Relaxed surfaces of Sc4SbTe3 (I4/mmm)

Miller indices refer to the conventional cell with roughly a = 5.9 Å, c = 11.8 Å. A slab's termination, or an adsorbate's site, needn't be the most stable one. Unless it was free, the lattice is the bulk crystal's, which may come from another functional.

A (001) slab (3 Sb, 12 Sc and 9 Te atoms), relaxed in r2SCAN+rVV10 with the first 8 atoms held:
24
Lattice="5.857 0 0 0 5.857 0 0 0 29.6618" pbc="T T F"
Te 0 0 13.318
Sc 2.929 0 13.318
Sc 0 2.929 13.318
Sb 2.929 2.929 13.318
Sc 2.929 2.929 16.16
Sc 0 0 16.344
Te 2.929 0 16.252
Te 0 2.929 16.252
Sb 0 0 7.231
Te 2.929 2.929 7.305
Sc 2.929 0 7.67
Sc 0 2.929 7.67
Sc 0 0 10.212
Sc 2.929 2.929 10.348
Te 2.929 0 10.461
Te 0 2.929 10.461
Te 2.929 2.929 19.044
Sb 0 0 19.134
Sc 2.929 0 19.424
Sc 0 2.929 19.424
Sc 2.929 2.929 21.832
Sc 0 0 21.881
Te 2.929 0 22.434
Te 0 2.929 22.434

A (301) slab (12 Sb, 48 Sc and 36 Te atoms), relaxed in r2SCAN+rVV10 with the first 36 atoms held:
96
Lattice="5.857 0 0 0 35.6912 0 0 0 26.4552" pbc="T T F"
Te 0 5.788 11.302
Sc 2.929 5.788 11.302
Sc 0 23.634 11.302
Te 2.929 23.634 11.302
Te 2.929 8.683 11.783
Sc 0 8.773 11.798
Te 0 26.528 11.783
Sc 2.929 26.619 11.798
Sb 0 11.577 12.265
Sc 2.929 11.577 12.265
Sc 0 29.422 12.265
Sb 2.929 29.422 12.265
Sc 0 14.38 12.731
Te 2.929 14.471 12.746
Sc 2.929 32.226 12.731
Te 0 32.316 12.746
Te 0 17.365 13.228
Sc 2.929 17.365 13.228
Sc 0 35.211 13.228
Te 2.929 35.211 13.228
Te 0 2.414 13.709
Sc 2.929 2.504 13.724
Te 2.929 20.259 13.709
Sc 0 20.35 13.724
Sc 0 5.308 14.191
Sb 2.929 5.308 14.191
Sb 0 23.153 14.191
Sc 2.929 23.153 14.191
Sc 2.929 8.111 14.657
Te 0 8.202 14.672
Sc 0 25.957 14.657
Te 2.929 26.048 14.672
Sc 0 11.096 15.153
Te 2.929 11.096 15.153
Te 0 28.942 15.153
Sc 2.929 28.942 15.153
Te 2.929 0.632 7.303
Te 0 3.659 7.707
Sc 0 0.901 7.795
Te 2.929 21.308 7.795
Sc 2.929 3.473 8.193
Sc 0 21.639 8.226
Sb 2.929 6.355 8.256
Sb 0 24.362 8.257
Sc 0 6.388 8.602
Sc 2.929 24.149 8.578
Te 0 9.292 8.71
Te 2.929 27.109 8.719
Sc 2.929 9.066 9.054
Sc 0 27.062 9.09
Te 2.929 12.103 9.184
Te 0 29.999 9.156
Sc 0 12.071 9.587
Sc 2.929 29.886 9.583
Te 0 14.969 9.653
Te 2.929 32.797 9.688
Sc 2.929 15.005 10.034
Sc 0 32.818 10.041
Sc 2.929 0.004 10.237
Sb 2.929 17.828 10.176
Sb 0 35.655 10.396
Sc 0 17.77 10.485
Sc 0 2.835 10.663
Sc 2.929 20.624 10.731
Te 2.929 2.892 10.91
Te 0 20.71 10.855
Te 0 13.992 15.545
Te 2.929 31.866 15.6
Sc 0 31.952 15.724
Sc 2.929 14.049 15.792
Sc 2.929 34.805 15.97
Sb 2.929 16.921 16.059
Sc 0 16.88 16.218
Sb 0 34.748 16.279
Sc 0 1.879 16.421
Sc 2.929 19.757 16.414
Te 2.929 1.915 16.802
Te 0 19.779 16.767
Sc 2.929 4.813 16.868
Sc 0 22.69 16.872
Te 0 4.782 17.271
Te 2.929 22.577 17.299
Sc 0 7.818 17.402
Sc 2.929 25.513 17.365
Te 2.929 7.593 17.745
Te 0 25.467 17.736
Sc 2.929 10.497 17.853
Sc 0 28.427 17.877
Sb 0 10.53 18.199
Sb 2.929 28.213 18.199
Sc 2.929 30.936 18.229
Sc 0 13.411 18.262
Te 2.929 13.226 18.748
Sc 2.929 15.984 18.66
Te 0 31.267 18.66
Te 0 16.252 19.152

A (103) slab (4 Sb, 16 Sc and 12 Te atoms), relaxed in r2SCAN+rVV10 with the first 12 atoms held:
32
Lattice="5.857 0 0 -2.9285 10.5649 0 0 0 28.7255" pbc="T T F"
Sc 0 5.694 12.33
Sb 2.929 5.694 12.33
Te 2.929 9.759 13.143
Sc 0 9.81 13.219
Te 0 3.259 13.956
Sc 2.929 3.259 13.956
Sc 2.929 7.273 14.693
Te 0 7.324 14.769
Sc 0 0.824 15.583
Sb 2.929 0.824 15.583
Te 2.929 4.889 16.396
Sc 0 4.94 16.472
Te 2.929 2.473 7.367
Sc 0 2.24 7.971
Sb 2.929 10.233 8.905
Sc 2.929 0.196 9.235
Te 0 4.293 9.829
Sc 2.929 3.818 9.998
Te 0 8.146 10.676
Sc 2.929 8.199 10.876
Sc 0 1.626 11.25
Te 2.929 1.596 11.659
Te 2.929 8.946 17.01
Sc 0 9 17.451
Sc 2.929 2.374 17.806
Te 0 2.461 18.112
Sc 2.929 6.858 18.847
Sb 0 6.337 18.907
Sc 2.929 10.351 19.428
Te 2.929 0.383 19.847
Sc 0 8.327 20.766
Te 2.929 8.238 21.441

A (301) slab (6 Sb, 24 Sc and 18 Te atoms), relaxed in r2SCAN+rVV10 with the first 20 atoms held:
48
Lattice="5.857 0 0 -2.9285 17.8456 0 0 0 25.9738" pbc="T T F"
Sc 0 2.803 10.805
Te 2.929 2.894 10.82
Te 0 5.788 11.302
Sc 2.929 5.788 11.302
Te 2.929 8.683 11.783
Sc 0 8.773 11.798
Sb 0 11.577 12.265
Sc 2.929 11.577 12.265
Sc 0 14.38 12.731
Te 2.929 14.471 12.746
Te 0 17.365 13.228
Sc 2.929 17.365 13.228
Te 0 2.414 13.709
Sc 2.929 2.504 13.724
Sc 0 5.308 14.191
Sb 2.929 5.308 14.191
Sc 2.929 8.111 14.657
Te 0 8.202 14.672
Sc 0 11.096 15.153
Te 2.929 11.096 15.153
Te 2.929 0.607 7.296
Sc 0 0.857 7.79
Te 0 3.615 7.769
Sc 2.929 3.475 8.123
Sb 2.929 6.35 8.242
Sc 0 6.37 8.597
Te 0 9.279 8.713
Sc 2.929 9.061 9.057
Te 2.929 12.081 9.169
Sc 0 12.066 9.592
Te 0 14.95 9.678
Sc 2.929 14.936 10.034
Sc 0 17.833 10.245
Sb 2.929 17.788 10.392
Te 0 14.022 15.6
Sc 2.929 14.095 15.721
Sc 0 16.962 15.966
Sb 2.929 16.883 16.282
Sc 0 1.848 16.401
Te 2.929 1.926 16.788
Sc 2.929 4.853 16.875
Te 0 4.718 17.28
Sc 0 7.671 17.369
Te 2.929 7.618 17.739
Sc 2.929 10.567 17.874
Sb 0 10.365 18.199
Sc 0 13.085 18.225
Te 2.929 13.412 18.658

A (101) slab (3 Sb, 12 Sc and 9 Te atoms), relaxed in r2SCAN+rVV10 with the first 8 atoms held:
24
Lattice="5.857 0 0 -2.9285 6.5581 0 0 0 29.3117" pbc="T T F"
Te 0 5.25 12.691
Sc 2.929 5.25 12.691
Te 0 1.317 14.001
Sc 2.929 1.4 14.042
Sc 0 3.943 15.311
Sb 2.929 3.943 15.311
Te 2.929 0.01 16.621
Sc 2.929 6.485 16.58
Te 2.929 1.388 7.272
Sc 0 1.498 7.848
Te 0 4.128 8.61
Sc 2.929 3.781 8.953
Sc 2.929 0.097 9.992
Sb 2.929 6.452 10.095
Sc 0 2.553 11.187
Te 2.929 2.602 11.472
Te 0 2.635 17.853
Sc 2.929 2.662 17.999
Te 2.929 5.331 19.209
Sc 0 5.218 19.343
Sc 0 1.484 20.402
Sb 2.929 1.171 20.643
Sc 2.929 3.738 21.493
Te 0 3.896 22.029
